Relaxed structures from a DFT study of gaseous InCl3(AsH3); name: (arsine)trichloroindium

They can include metastable forms and fragments. An ion may have rearranged or come apart. Learned potentials proposed many of the starting structures.

The neutral form of InCl3(AsH3) (1 As, 3 Cl, 3 H and 1 In atoms, singlet), relaxed in ωB97X-D3(BJ):
8
pbc="F F F"
In -0.773 -1.203 -0.395
Cl 0.837 -2.269 -1.677
Cl -2.495 -0.12 -1.506
Cl -1.219 -2.069 1.708
As 0.641 0.987 0.33
H 1.124 1.891 -0.762
H 1.918 0.793 1.088
H -0.034 1.99 1.214

The cation of InCl3(AsH3) (1 As, 3 Cl, 3 H and 1 In atoms, charge +1, doublet), relaxed in ωB97X-D3(BJ):
8
pbc="F F F"
In -0.923 -2.004 -0.082
Cl 1.067 -1.527 -1.096
Cl -1.533 0.058 0.918
Cl -2.241 -3.797 0.143
As 0.724 1.46 0.182
H 0.35 1.731 -1.236
H 2.224 1.397 0.221
H 0.332 2.682 0.949

The anion of InCl3(AsH3) (1 As, 3 Cl, 3 H and 1 In atoms, charge -1, doublet), relaxed in ωB97X-D3(BJ):
8
pbc="F F F"
In -0.931 -1.807 0.382
Cl 0.849 -1.995 -1.264
Cl -2.106 0.265 -0.142
Cl -2.498 -3.609 -0.059
As 1.069 1.293 0.631
H 0.901 1.235 -0.865
H 2.411 2.02 0.54
H 0.305 2.597 0.775
